Relaxed structures from a DFT study of O on P's site in free-standing monolayer phosphorene

They can include metastable forms and reference structures, such as a clean host or a free molecule. Learned potentials proposed many of the starting structures, and made any amorphous part.

A slab (OP143, net moment 1 μB), relaxed in r2SCAN+rVV10:
144
Lattice="19.7268 0 0 0 27.5215 0 0 0 18" pbc="T T F"
P 18.208 2.602 7.516
P 3.342 27.028 7.624
P 1.62 2.708 7.706
P 0.004 4.202 7.745
P 1.668 25.573 7.671
P 5 25.575 7.703
P 0.138 27.167 7.75
P 4.949 2.697 7.805
P 1.648 16.453 7.809
P 4.938 16.452 7.809
P 8.23 16.455 7.815
P 11.519 16.456 7.819
P 14.803 16.454 7.821
P 18.087 16.454 7.816
P 0.005 17.924 7.797
P 3.294 17.923 7.791
P 6.584 17.922 7.796
P 9.876 17.925 7.802
P 13.163 17.927 7.805
P 16.446 17.926 7.804
P 4.955 21.033 7.762
P 8.252 21.032 7.77
P 1.652 21.054 7.763
P 11.548 21.065 7.789
P 14.829 21.084 7.795
P 18.095 21.066 7.777
P 0.012 22.533 7.774
P 3.312 22.506 7.752
P 6.606 22.499 7.754
P 9.889 22.516 7.778
P 13.184 22.548 7.799
P 16.471 22.557 7.796
P 8.264 25.641 7.782
P 11.536 25.649 7.816
P 14.849 25.714 7.838
P 6.604 27.089 7.769
P 9.892 27.124 7.83
P 8.24 2.719 7.895
P 3.285 4.133 7.856
P 6.586 4.182 7.887
P 1.621 7.26 7.888
P 4.901 7.258 7.92
P 3.264 8.734 7.904
P 6.551 8.722 7.928
P 9.842 8.734 7.948
P 19.685 8.709 7.918
P 1.634 11.857 7.866
P 4.921 11.856 7.874
P 8.208 11.858 7.88
P 11.494 11.862 7.883
P 14.786 11.858 7.895
P 18.074 11.856 7.884
P 3.279 13.326 7.851
P 6.564 13.327 7.855
P 9.85 13.332 7.858
P 13.143 13.328 7.864
P 16.431 13.326 7.863
P 19.717 13.327 7.854
P 18.161 25.778 7.866
P 13.16 27.139 7.906
P 16.481 27.215 7.862
P 11.56 2.757 8.02
P 9.885 4.189 7.996
P 18.023 7.249 8.002
P 8.201 7.261 7.958
P 11.486 7.267 7.999
P 14.781 7.279 8.038
P 13.125 8.741 7.953
P 16.415 8.751 7.956
P 14.744 2.674 8.093
P 13.192 4.245 8.105
P 16.549 3.86 8.531
O 0.336 0.396 9.251
P 3.271 0.309 9.707
P 1.435 1.585 9.672
P 17.746 2.365 9.676
P 3.314 23.341 9.833
P 6.598 23.327 9.841
P 1.684 24.825 9.791
P 4.962 24.801 9.811
P 6.535 0.351 9.877
P 9.826 0.369 9.944
P 16.499 0.526 9.94
P 4.871 1.81 9.857
P 19.671 4.93 9.917
P 0.001 14.183 9.932
P 3.285 14.182 9.928
P 6.572 14.185 9.931
P 9.86 14.186 9.935
P 13.149 14.185 9.94
P 16.44 14.185 9.939
P 1.644 15.653 9.908
P 4.928 15.653 9.908
P 8.217 15.655 9.913
P 11.507 15.655 9.917
P 14.796 15.653 9.92
P 18.085 15.652 9.915
P 0.013 18.773 9.877
P 3.298 18.769 9.871
P 6.589 18.762 9.877
P 9.884 18.767 9.883
P 13.174 18.774 9.886
P 16.456 18.772 9.885
P 1.658 20.241 9.857
P 4.947 20.234 9.86
P 8.236 20.231 9.867
P 11.528 20.24 9.878
P 14.817 20.245 9.881
P 18.099 20.242 9.867
P 9.884 23.324 9.871
P 0.04 23.364 9.857
P 13.195 23.367 9.891
P 16.497 23.388 9.884
P 8.241 24.795 9.865
P 11.52 24.802 9.892
P 14.842 24.845 9.905
P 18.148 24.86 9.912
P 13.077 0.29 10.045
P 8.174 1.829 9.952
P 3.249 4.911 9.963
P 6.539 4.956 9.995
P 1.606 6.381 9.953
P 4.878 6.406 10.002
P 3.266 9.578 9.985
P 6.552 9.586 10.002
P 9.841 9.604 10.017
P 13.128 9.617 10.023
P 16.425 9.616 10.028
P 19.715 9.582 9.994
P 1.628 11.052 9.963
P 4.908 11.053 9.973
P 8.191 11.064 9.982
P 11.483 11.08 9.986
P 14.776 11.083 10.004
P 18.085 11.067 9.989
P 11.48 1.819 10.067
P 14.696 1.769 10.13
P 9.831 4.994 10.089
P 8.168 6.446 10.051
P 11.45 6.495 10.111
P 18.119 6.517 10.124
P 13.148 5.085 10.193
P 14.714 6.66 10.194
P 16.356 5.261 10.484

A slab (OP143, charge +1), relaxed in HSE06:
144
Lattice="19.7035 0 0 0 27.4992 0 0 0 18" pbc="T T F"
P 1.503 2.794 7.72
P 0.211 27.014 7.7
P 1.704 25.409 7.842
P 3.31 26.908 7.896
P 4.833 2.643 8.002
P 19.624 4.289 7.973
P 5.013 25.529 8.042
P 8.155 2.632 8.129
P 18.051 2.752 8.085
P 3.211 4.131 8.06
P 6.506 4.1 8.083
P 9.806 4.104 8.139
P 13.093 4.124 8.15
P 16.349 4.159 8.101
P 8.171 7.235 8.115
P 11.457 7.241 8.123
P 1.62 7.297 8.085
P 4.882 7.255 8.094
P 14.744 7.265 8.113
P 18.031 7.287 8.1
P 6.536 8.711 8.112
P 9.813 8.708 8.118
P 13.093 8.723 8.115
P 16.381 8.745 8.111
P 3.269 8.755 8.094
P 19.674 8.757 8.098
P 1.632 11.872 8.121
P 4.919 11.868 8.124
P 8.198 11.86 8.127
P 11.479 11.857 8.13
P 14.763 11.861 8.13
P 18.048 11.868 8.125
P 3.278 13.338 8.13
P 6.563 13.336 8.133
P 9.841 13.329 8.137
P 13.12 13.329 8.137
P 16.404 13.334 8.134
P 19.691 13.338 8.13
P 1.65 16.457 8.14
P 4.942 16.461 8.145
P 18.064 16.459 8.145
P 0.006 17.924 8.145
P 3.296 17.925 8.147
P 1.661 21.026 8.117
P 4.972 21.02 8.134
P 18.064 21.035 8.128
P 0.01 22.488 8.116
P 3.321 22.475 8.111
P 6.604 22.506 8.145
P 16.465 22.55 8.135
P 8.255 25.636 8.138
P 6.58 27.074 8.079
P 16.516 27.222 8.148
P 11.46 2.643 8.183
P 14.747 2.661 8.178
P 8.228 16.467 8.152
P 11.507 16.47 8.154
P 14.781 16.463 8.15
P 6.584 17.932 8.156
P 9.868 17.94 8.16
P 13.148 17.94 8.157
P 16.424 17.93 8.154
P 8.259 21.056 8.157
P 11.538 21.087 8.166
P 14.811 21.094 8.161
P 9.888 22.545 8.164
P 13.175 22.566 8.166
P 11.548 25.683 8.174
P 14.861 25.731 8.158
P 18.167 25.77 8.174
P 9.876 27.128 8.175
P 13.183 27.172 8.2
P 1.081 1.115 9.169
P 3.026 0.259 9.964
P 1.664 24.814 10.005
P 4.696 1.812 10.058
P 3.203 4.93 10.149
P 19.693 4.983 10.099
P 4.947 24.806 10.147
P 6.424 0.372 10.157
P 16.581 0.526 10.226
P 8.099 1.856 10.221
P 18.134 2.173 10.233
P 6.499 4.919 10.163
P 9.801 4.943 10.208
P 13.101 4.971 10.216
P 16.387 4.987 10.182
P 4.861 6.387 10.159
P 8.142 6.396 10.187
P 11.441 6.424 10.204
P 14.741 6.449 10.193
P 18.04 6.443 10.171
P 1.616 6.455 10.154
P 6.541 9.545 10.188
P 9.824 9.541 10.193
P 13.111 9.548 10.193
P 3.266 9.562 10.177
P 16.398 9.559 10.191
P 19.685 9.565 10.181
P 1.626 11.032 10.192
P 4.911 11.026 10.195
P 8.186 11.012 10.196
P 11.466 11.013 10.2
P 14.751 11.022 10.201
P 18.04 11.031 10.197
P -0.002 14.156 10.209
P 3.284 14.157 10.209
P 6.57 14.156 10.212
P 9.852 14.153 10.216
P 13.133 14.152 10.216
P 16.416 14.154 10.213
P 1.642 15.625 10.213
P 4.929 15.625 10.217
P 8.213 15.625 10.222
P 11.495 15.624 10.224
P 14.774 15.623 10.221
P 18.059 15.623 10.217
P 0.014 18.756 10.219
P 3.3 18.753 10.221
P 6.594 18.757 10.233
P 9.882 18.769 10.237
P 13.163 18.777 10.232
P 16.433 18.76 10.23
P 1.658 20.223 10.202
P 4.946 20.22 10.218
P 8.235 20.232 10.234
P 11.522 20.245 10.238
P 14.806 20.246 10.232
P 18.077 20.226 10.211
P 0.043 23.348 10.176
P 3.299 23.347 10.166
P 6.596 23.342 10.218
P 9.893 23.374 10.24
P 13.202 23.407 10.238
P 16.498 23.423 10.199
P 8.231 24.827 10.222
P 11.535 24.855 10.246
P 14.85 24.884 10.224
P 18.163 24.874 10.224
P 9.802 0.406 10.266
P 13.169 0.431 10.3
O 19.678 1.423 10.294
P 11.471 1.885 10.284
P 14.832 1.925 10.284

A slab (OP143, charge +1), relaxed in HSE06:
144
Lattice="19.7035 0 0 0 27.4992 0 0 0 18" pbc="T T F"
P 0 26.624 7.638
P 0 4.246 7.885
P 1.649 7.29 7.929
P 18.055 7.29 7.929
P 3.3 8.749 7.928
P 6.58 8.719 7.943
P 13.124 8.719 7.943
P 16.404 8.749 7.928
P 0 8.755 7.923
P 1.645 11.876 7.912
P 4.931 11.873 7.917
P 8.213 11.869 7.92
P 11.491 11.869 7.92
P 14.773 11.873 7.917
P 18.059 11.876 7.912
P 0 13.343 7.922
P 3.289 13.343 7.922
P 6.573 13.343 7.922
P 9.852 13.343 7.924
P 13.131 13.343 7.922
P 16.415 13.343 7.922
P 1.645 16.486 7.945
P 18.059 16.486 7.945
P 1.602 2.725 7.958
P 18.102 2.725 7.958
P 3.289 4.142 7.993
P 16.415 4.142 7.994
P 8.21 7.235 7.976
P 11.494 7.235 7.976
P 4.929 7.261 7.954
P 14.775 7.261 7.954
P 9.852 8.704 7.953
P 4.933 16.488 7.952
P 8.214 16.492 7.96
P 11.49 16.492 7.96
P 14.771 16.488 7.952
P 0 17.949 7.995
P 3.288 17.954 7.992
P 6.572 17.962 7.996
P 9.852 17.967 8.001
P 13.132 17.962 7.996
P 16.416 17.954 7.992
P 3.207 26.992 8.044
P 16.497 26.992 8.044
P 4.89 2.638 8.06
P 8.198 2.613 8.128
P 11.506 2.613 8.128
P 14.814 2.638 8.059
P 6.559 4.085 8.053
P 9.852 4.075 8.072
P 13.145 4.085 8.053
P 1.644 21.108 8.085
P 4.93 21.098 8.098
P 8.209 21.098 8.106
P 11.494 21.098 8.105
P 14.774 21.098 8.097
P 18.06 21.108 8.084
P 9.852 22.567 8.148
P 0 22.555 8.247
P 3.286 22.562 8.2
P 6.57 22.569 8.155
P 13.134 22.569 8.154
P 16.418 22.562 8.2
P 1.645 25.436 8.182
P 18.059 25.436 8.182
P 4.916 25.591 8.173
P 8.203 25.638 8.186
P 11.501 25.638 8.186
P 14.788 25.592 8.173
P 6.535 27.088 8.172
P 9.852 27.107 8.19
P 13.169 27.088 8.171
O 0 1.202 9.965
P 0 5.03 9.979
P 1.643 6.49 10.015
P 4.919 6.468 10.044
P 14.785 6.468 10.044
P 18.061 6.49 10.015
P 0 9.586 9.997
P 3.288 9.585 10
P 6.57 9.576 10.008
P 9.852 9.573 10.013
P 13.134 9.576 10.008
P 16.416 9.585 10
P 4.932 11.049 9.994
P 8.213 11.043 9.997
P 11.492 11.043 9.998
P 14.772 11.05 9.994
P 1.644 11.052 9.988
P 18.06 11.052 9.988
P 0 14.159 10.003
P 3.287 14.158 10.004
P 6.571 14.157 10.004
P 9.852 14.158 10.006
P 13.133 14.157 10.004
P 16.417 14.158 10.004
P 1.643 15.623 10.006
P 4.929 15.625 10.014
P 8.211 15.627 10.022
P 11.493 15.627 10.022
P 14.775 15.625 10.014
P 18.061 15.623 10.006
P 3.056 0.419 10.087
P 16.647 0.419 10.087
P 4.771 1.852 10.149
P 14.932 1.852 10.149
P 1.467 2.03 10.076
P 18.236 2.03 10.076
P 3.271 5.009 10.058
P 6.549 4.985 10.097
P 9.852 4.977 10.114
P 13.155 4.984 10.098
P 16.433 5.01 10.058
P 8.204 6.443 10.068
P 11.5 6.443 10.068
P 0 18.724 10.093
P 3.289 18.719 10.091
P 6.571 18.725 10.097
P 9.852 18.73 10.103
P 13.133 18.725 10.097
P 16.415 18.719 10.091
P 1.645 20.179 10.128
P 4.927 20.191 10.143
P 14.777 20.191 10.143
P 18.059 20.179 10.128
P 6.481 0.412 10.243
P 13.223 0.412 10.243
P 8.167 1.88 10.235
P 11.537 1.88 10.235
P 8.21 20.199 10.152
P 11.494 20.199 10.152
P 9.852 23.346 10.245
P 9.852 0.416 10.27
P 3.306 23.304 10.302
P 6.566 23.346 10.253
P 13.138 23.346 10.253
P 16.397 23.304 10.301
P 1.631 24.727 10.306
P 18.073 24.727 10.306
P 4.917 24.817 10.272
P 8.208 24.819 10.265
P 11.496 24.819 10.265
P 14.787 24.817 10.272
P 0 23.262 10.362

A slab (OP143, net moment 1 μB), relaxed in HSE06:
144
Lattice="19.7035 0 0 0 27.4992 0 0 0 18" pbc="T T F"
P 1.575 2.658 7.844
P 1.685 25.499 7.821
P 3.345 26.964 7.758
P 4.885 2.68 7.881
P 8.174 2.692 7.909
P 3.218 4.114 7.93
P 6.526 4.157 7.9
P 9.813 4.165 7.922
P 13.094 4.175 7.946
P 16.358 4.177 7.919
P 19.656 4.152 7.921
P 1.621 7.266 7.901
P 4.891 7.259 7.893
P 8.178 7.268 7.893
P 11.462 7.277 7.891
P 14.748 7.28 7.899
P 18.038 7.269 7.898
P 3.26 8.738 7.88
P 6.533 8.729 7.882
P 9.817 8.743 7.876
P 16.399 8.742 7.881
P 19.684 8.735 7.885
P 13.104 8.75 7.873
P 1.636 11.867 7.864
P 4.919 11.869 7.863
P 8.201 11.868 7.861
P 11.485 11.868 7.862
P 14.772 11.866 7.863
P 18.056 11.866 7.864
P 3.278 13.337 7.862
P 6.561 13.34 7.861
P 9.845 13.338 7.861
P 13.13 13.336 7.862
P 16.415 13.336 7.863
P 19.698 13.336 7.862
P 1.652 16.465 7.874
P 4.94 16.464 7.873
P 8.229 16.465 7.876
P 11.513 16.467 7.88
P 14.792 16.467 7.881
P 18.072 16.467 7.879
P 0.011 17.935 7.891
P 3.297 17.932 7.885
P 6.586 17.932 7.888
P 9.873 17.935 7.892
P 13.154 17.938 7.895
P 16.433 17.938 7.897
P 1.658 21.045 7.913
P 4.965 21.022 7.907
P 8.261 21.033 7.918
P 11.547 21.066 7.935
P 14.822 21.086 7.947
P 18.077 21.063 7.931
P 0.02 22.522 7.941
P 3.322 22.49 7.914
P 6.611 22.49 7.913
P 9.892 22.517 7.937
P 5.007 25.524 7.85
P 8.264 25.604 7.921
P 6.6 27.045 7.882
P 0.162 27.087 7.886
P 9.887 27.09 7.941
P 11.459 2.702 7.955
P 14.728 2.701 7.988
P 13.179 22.548 7.959
P 16.46 22.557 7.966
P 11.549 25.639 7.963
P 14.864 25.722 8.023
P 13.169 27.135 8
P 18.002 2.711 8.115
P 18.135 25.743 8.052
P 16.497 27.216 8.069
O 0.375 0.342 9.365
P 3.285 0.287 9.825
P 1.443 1.543 9.799
P 4.858 1.816 9.933
P 3.269 9.581 9.949
P 6.547 9.578 9.949
P 9.831 9.581 9.947
P 13.115 9.583 9.945
P 1.628 11.048 9.942
P 4.91 11.05 9.941
P 8.189 11.047 9.939
P 14.761 11.049 9.942
P 18.048 11.049 9.944
P 11.474 11.05 9.94
P 0.004 14.157 9.94
P 3.287 14.159 9.939
P 6.572 14.16 9.939
P 9.856 14.157 9.94
P 13.14 14.154 9.941
P 16.424 14.155 9.941
P 1.646 15.627 9.945
P 4.93 15.628 9.944
P 8.216 15.627 9.947
P 11.5 15.624 9.949
P 14.782 15.623 9.95
P 18.066 15.624 9.948
P 1.698 24.788 9.941
P 6.532 0.375 9.96
P 9.819 0.415 10.016
P 8.157 1.863 9.983
P 11.441 1.903 10.041
P 3.239 4.965 10.003
P 6.53 4.978 9.977
P 9.813 5.004 9.993
P 13.096 5.028 10.01
P 16.369 5.024 9.986
P 19.688 4.995 9.985
P 4.882 6.436 9.975
P 1.623 6.465 9.988
P 8.163 6.461 9.976
P 11.446 6.485 9.98
P 14.736 6.504 9.99
P 18.038 6.463 9.981
P 16.404 9.581 9.951
P 19.689 9.58 9.952
P 0.021 18.739 9.975
P 3.305 18.735 9.969
P 6.595 18.73 9.974
P 9.884 18.737 9.978
P 13.165 18.743 9.981
P 16.442 18.74 9.983
P 1.665 20.207 9.982
P 4.953 20.199 9.982
P 8.239 20.201 9.99
P 11.524 20.21 9.999
P 14.806 20.214 10.006
P 18.084 20.209 9.995
P 0.051 23.331 10.02
P 3.33 23.31 9.986
P 6.609 23.309 9.99
P 9.892 23.329 10.017
P 13.187 23.361 10.041
P 16.477 23.374 10.05
P 4.971 24.778 9.956
P 8.242 24.789 10.002
P 11.527 24.811 10.036
P 13.096 0.448 10.075
P 14.71 1.941 10.095
P 14.828 24.839 10.076
P 18.139 24.831 10.088
P 16.422 0.554 10.151
P 17.902 2.186 10.242

A slab (OP143, net moment 1 μB), relaxed in HSE06:
144
Lattice="19.7035 0 0 0 27.4992 0 0 0 18" pbc="T T F"
P 0 26.78 7.668
P 0 4.291 8.049
P 1.668 25.463 8.015
P 18.036 25.463 8.015
P 1.597 2.768 8.084
P 18.107 2.767 8.084
P 1.65 7.302 8.116
P 4.929 7.274 8.139
P 14.775 7.274 8.14
P 18.054 7.302 8.117
P 6.58 8.731 8.134
P 9.852 8.717 8.143
P 13.125 8.731 8.135
P 0 8.765 8.112
P 3.3 8.761 8.117
P 16.404 8.761 8.118
P 1.644 11.868 8.097
P 4.931 11.865 8.102
P 8.212 11.861 8.106
P 11.492 11.861 8.106
P 14.773 11.865 8.103
P 18.06 11.868 8.097
P 0 13.336 8.091
P 3.288 13.335 8.094
P 6.573 13.333 8.097
P 9.852 13.331 8.099
P 13.131 13.333 8.098
P 16.416 13.335 8.094
P 1.645 16.455 8.086
P 4.932 16.457 8.092
P 8.213 16.461 8.097
P 11.491 16.461 8.098
P 14.772 16.457 8.093
P 18.059 16.455 8.087
P 0 17.921 8.09
P 3.288 17.924 8.093
P 6.572 17.929 8.102
P 9.852 17.933 8.104
P 13.132 17.929 8.102
P 16.415 17.924 8.094
P 1.653 21.031 8.086
P 4.938 21.044 8.119
P 14.766 21.044 8.12
P 18.05 21.031 8.086
P 8.213 21.067 8.132
P 11.491 21.067 8.133
P 0 22.489 8.109
P 3.292 22.505 8.118
P 6.566 22.53 8.136
P 9.852 22.539 8.148
P 13.138 22.53 8.137
P 16.412 22.505 8.118
P 4.908 25.652 8.143
P 14.796 25.652 8.143
P 3.2 27.054 8.058
P 16.504 27.054 8.058
P 4.89 2.674 8.184
P 8.198 2.651 8.247
P 11.506 2.651 8.247
P 14.814 2.674 8.184
P 6.558 4.121 8.207
P 9.852 4.112 8.226
P 13.146 4.121 8.207
P 3.288 4.178 8.152
P 16.416 4.177 8.154
P 8.21 7.25 8.161
P 11.494 7.249 8.162
P 8.202 25.672 8.187
P 11.502 25.672 8.187
P 6.541 27.128 8.201
P 9.852 27.137 8.23
P 13.163 27.128 8.202
P 3.051 0.405 10.13
P 16.654 0.405 10.13
O 0.001 1.224 10.096
P 1.616 24.773 10.144
P 18.088 24.773 10.144
P 4.77 1.832 10.249
P 14.934 1.832 10.249
P 1.475 2.029 10.187
P 18.23 2.029 10.187
P 0 5.038 10.156
P 3.27 5.012 10.23
P 16.434 5.012 10.231
P 8.204 6.447 10.248
P 11.5 6.447 10.249
P 1.645 6.497 10.199
P 4.919 6.471 10.224
P 14.785 6.471 10.225
P 18.059 6.498 10.2
P 0 9.591 10.188
P 3.287 9.59 10.19
P 6.569 9.582 10.2
P 9.852 9.578 10.206
P 13.135 9.582 10.201
P 16.417 9.59 10.191
P 8.212 11.048 10.188
P 11.492 11.048 10.188
P 1.644 11.058 10.178
P 4.931 11.055 10.184
P 14.773 11.055 10.185
P 18.06 11.058 10.179
P 0 14.164 10.166
P 3.285 14.164 10.168
P 6.57 14.163 10.172
P 9.852 14.162 10.174
P 13.134 14.163 10.172
P 16.419 14.164 10.169
P 1.643 15.632 10.163
P 4.928 15.632 10.168
P 8.211 15.632 10.172
P 11.492 15.632 10.173
P 14.776 15.632 10.169
P 18.061 15.632 10.164
P 0 18.741 10.167
P 3.285 18.74 10.172
P 6.572 18.741 10.184
P 9.852 18.748 10.185
P 13.132 18.741 10.184
P 16.419 18.74 10.173
P 1.643 20.208 10.163
P 4.928 20.208 10.189
P 8.209 20.216 10.198
P 11.495 20.216 10.199
P 14.775 20.208 10.19
P 18.061 20.208 10.164
P 0 23.287 10.19
P 3.274 23.319 10.198
P 6.551 23.349 10.216
P 9.852 23.348 10.23
P 13.153 23.349 10.216
P 16.43 23.319 10.199
P 4.897 24.809 10.213
P 8.2 24.813 10.246
P 11.504 24.813 10.247
P 14.807 24.809 10.213
P 6.48 0.392 10.294
P 9.852 0.399 10.328
P 13.224 0.391 10.294
P 8.164 1.859 10.331
P 11.54 1.859 10.332
P 6.549 4.988 10.265
P 9.852 4.98 10.282
P 13.155 4.987 10.266

A slab (OP143, charge -1), relaxed in r2SCAN+rVV10:
144
Lattice="19.7268 0 0 0 27.5215 0 0 0 18" pbc="T T F"
P 1.715 25.478 7.802
P 3.357 26.969 7.783
P 5.029 25.533 7.862
P 8.29 25.618 7.932
P 0.187 27.072 7.934
P 6.62 27.057 7.898
P 1.515 2.659 7.981
P 4.871 2.684 7.968
P 8.173 2.716 7.968
P 11.47 2.738 7.998
P 14.767 2.772 8.001
P 6.51 4.171 8.006
P 9.812 4.193 8.009
P 13.106 4.211 8.029
P 19.668 4.203 8.017
P 16.353 4.312 7.975
P 1.67 21.023 7.993
P 4.985 20.994 7.989
P 8.285 21.011 8.004
P 11.573 21.049 8.022
P 18.102 21.046 8.016
P 14.849 21.073 8.035
P 0.028 22.502 7.987
P 3.342 22.465 7.953
P 6.631 22.467 7.957
P 9.916 22.499 7.983
P 13.205 22.536 8.012
P 16.488 22.548 8.02
P 11.584 25.651 7.968
P 14.91 25.74 8.037
P 9.917 27.103 7.951
P 13.21 27.149 7.987
P 17.987 2.793 8.135
P 3.182 4.092 8.065
P 1.616 7.292 8.089
P 4.882 7.285 8.084
P 8.177 7.304 8.081
P 11.467 7.329 8.066
P 14.74 7.33 8.07
P 18.048 7.29 8.092
P 3.253 8.765 8.108
P 6.524 8.757 8.109
P 9.813 8.782 8.103
P 13.101 8.813 8.094
P 16.412 8.771 8.105
P 19.696 8.757 8.112
P 1.632 11.871 8.122
P 4.92 11.877 8.123
P 8.204 11.879 8.121
P 11.491 11.878 8.125
P 14.784 11.871 8.121
P 18.073 11.868 8.121
P 3.275 13.341 8.121
P 6.563 13.347 8.121
P 9.85 13.348 8.122
P 13.142 13.341 8.122
P 16.431 13.338 8.122
P 19.716 13.338 8.121
P 1.655 16.446 8.084
P 4.949 16.445 8.083
P 8.242 16.445 8.088
P 11.531 16.447 8.093
P 14.812 16.447 8.094
P 18.095 16.448 8.09
P 0.013 17.916 8.064
P 3.304 17.912 8.056
P 6.597 17.911 8.06
P 9.889 17.914 8.067
P 13.174 17.919 8.071
P 16.454 17.918 8.072
P 18.169 25.739 8.058
P 16.551 27.228 8.119
O 0.452 0.169 9.454
P 3.261 0.265 9.863
P 1.361 1.494 9.926
P 1.716 24.799 9.945
P 6.55 0.347 9.993
P 9.854 0.402 10.039
P 4.855 1.764 10.002
P 8.176 1.835 10.031
P 3.349 23.325 10.02
P 6.632 23.329 10.029
P 4.99 24.793 9.981
P 8.265 24.808 10.025
P 13.162 0.459 10.061
P 11.479 1.888 10.072
P 14.799 1.928 10.09
P 6.526 4.946 10.111
P 9.819 4.98 10.111
P 13.107 5.01 10.127
P 16.366 4.987 10.104
P 19.694 4.962 10.127
P 8.161 6.429 10.147
P 11.453 6.462 10.136
P 14.746 6.488 10.143
P 0.027 18.78 10.136
P 3.315 18.773 10.128
P 6.611 18.766 10.135
P 9.904 18.773 10.141
P 13.188 18.782 10.145
P 16.467 18.78 10.146
P 1.674 20.246 10.099
P 4.968 20.235 10.1
P 8.257 20.237 10.11
P 11.545 20.249 10.121
P 18.111 20.25 10.116
P 14.831 20.255 10.13
P 0.066 23.348 10.059
P 9.921 23.358 10.057
P 13.218 23.392 10.089
P 16.507 23.407 10.1
P 11.557 24.84 10.06
P 14.859 24.875 10.106
P 18.18 24.857 10.111
P 16.551 0.598 10.192
P 18.063 2.175 10.217
P 3.224 4.929 10.156
P 1.608 6.432 10.164
P 4.872 6.399 10.152
P 18.039 6.43 10.165
P 3.265 9.573 10.204
P 6.544 9.573 10.203
P 9.833 9.581 10.201
P 13.116 9.586 10.198
P 16.414 9.569 10.204
P 19.704 9.567 10.208
P 1.62 11.04 10.21
P 4.906 11.047 10.21
P 8.187 11.046 10.207
P 14.773 11.045 10.208
P 18.062 11.039 10.209
P 11.474 11.058 10.214
P 0.002 14.178 10.204
P 3.289 14.183 10.203
P 6.577 14.185 10.204
P 9.864 14.182 10.205
P 13.155 14.175 10.207
P 16.443 14.175 10.206
P 11.514 15.648 10.192
P 14.8 15.646 10.193
P 18.086 15.648 10.189
P 1.645 15.652 10.185
P 4.934 15.654 10.185
P 8.224 15.655 10.189

A slab (OP143, charge -1), relaxed in r2SCAN+rVV10:
144
Lattice="19.7268 0 0 0 27.5215 0 0 0 18" pbc="T T F"
P 0 26.926 7.727
P 1.625 25.512 7.904
P 18.102 25.512 7.903
P 1.59 2.748 8.037
P 18.138 2.748 8.038
P 0.001 4.281 7.991
P 1.652 7.306 8.05
P 0.001 8.771 8.047
P 1.645 11.884 8.042
P 18.084 11.884 8.042
P 6.58 13.35 8.049
P 13.148 13.35 8.05
P 0.001 13.355 8.034
P 3.291 13.352 8.04
P 16.438 13.352 8.04
P 1.645 16.474 8.042
P 18.083 16.474 8.043
P 0.001 17.943 8.027
P 3.288 17.946 8.042
P 16.44 17.945 8.042
P 1.649 21.042 8.035
P 18.078 21.042 8.035
P 0 22.5 7.982
P 3.286 22.52 8.035
P 16.442 22.52 8.035
P 3.193 27.072 7.973
P 16.535 27.072 7.973
P 4.892 2.671 8.125
P 14.835 2.672 8.124
P 6.56 4.122 8.147
P 13.168 4.122 8.147
P 3.281 4.167 8.093
P 16.447 4.168 8.093
P 4.934 7.282 8.073
P 8.22 7.259 8.097
P 11.508 7.259 8.098
P 14.794 7.282 8.073
P 18.076 7.306 8.05
P 6.587 8.74 8.072
P 9.864 8.726 8.083
P 13.142 8.74 8.073
P 3.302 8.768 8.051
P 16.426 8.768 8.053
P 4.935 11.882 8.05
P 8.221 11.877 8.056
P 11.507 11.876 8.055
P 14.793 11.882 8.05
P 9.864 13.347 8.054
P 4.933 16.477 8.051
P 8.222 16.475 8.057
P 11.506 16.476 8.057
P 14.796 16.477 8.051
P 6.578 17.945 8.058
P 9.864 17.947 8.062
P 13.15 17.945 8.058
P 4.934 21.056 8.066
P 8.22 21.077 8.081
P 11.508 21.077 8.081
P 14.793 21.056 8.067
P 6.569 22.537 8.075
P 9.864 22.546 8.087
P 13.159 22.537 8.075
P 4.902 25.673 8.065
P 8.21 25.69 8.114
P 11.517 25.69 8.114
P 14.826 25.672 8.065
P 6.542 27.141 8.128
P 13.185 27.141 8.126
P 8.206 2.657 8.181
P 11.521 2.657 8.18
P 9.864 4.117 8.164
P 9.864 27.155 8.159
P 3.041 0.394 10.057
P 16.686 0.394 10.056
P 0.001 5.042 10.107
P 1.648 6.501 10.147
P 18.08 6.501 10.147
P 0.001 9.596 10.137
P 3.289 9.596 10.14
P 16.439 9.596 10.141
P 1.645 11.065 10.135
P 4.935 11.062 10.141
P 8.221 11.055 10.146
P 11.507 11.055 10.146
P 14.793 11.062 10.142
P 18.083 11.065 10.135
P 0.001 14.179 10.127
P 3.286 14.179 10.131
P 6.575 14.177 10.137
P 9.864 14.174 10.141
P 13.153 14.177 10.138
P 16.442 14.179 10.131
P 1.643 15.649 10.136
P 4.931 15.647 10.139
P 8.221 15.644 10.143
P 11.508 15.644 10.142
P 14.798 15.647 10.139
P 18.085 15.649 10.137
P 0.001 18.766 10.127
P 3.281 18.765 10.137
P 6.574 18.762 10.15
P 16.447 18.765 10.138
P 1.64 20.237 10.145
P 18.088 20.237 10.145
P 0 23.346 10.083
P 3.259 23.342 10.129
P 16.468 23.343 10.13
P 1.62 24.827 10.066
P 4.89 24.825 10.144
P 14.838 24.826 10.144
P 18.107 24.827 10.066
P 6.485 0.385 10.23
P 13.242 0.385 10.229
O 0.001 1.266 10.163
P 4.764 1.817 10.196
P 14.963 1.817 10.194
P 1.492 2.044 10.165
P 18.236 2.044 10.165
P 3.273 5.013 10.179
P 6.555 4.993 10.215
P 9.864 4.987 10.23
P 13.172 4.993 10.215
P 16.455 5.012 10.179
P 4.921 6.475 10.17
P 8.213 6.453 10.196
P 11.515 6.453 10.196
P 14.807 6.475 10.17
P 6.575 9.588 10.152
P 9.864 9.585 10.159
P 13.153 9.588 10.153
P 9.864 18.767 10.152
P 13.154 18.762 10.15
P 4.929 20.231 10.154
P 8.217 20.233 10.162
P 11.511 20.233 10.162
P 14.799 20.231 10.154
P 6.551 23.371 10.159
P 9.864 23.369 10.174
P 13.177 23.372 10.159
P 8.206 24.83 10.184
P 11.521 24.83 10.183
P 9.864 0.397 10.267
P 8.171 1.854 10.273
P 11.556 1.854 10.271
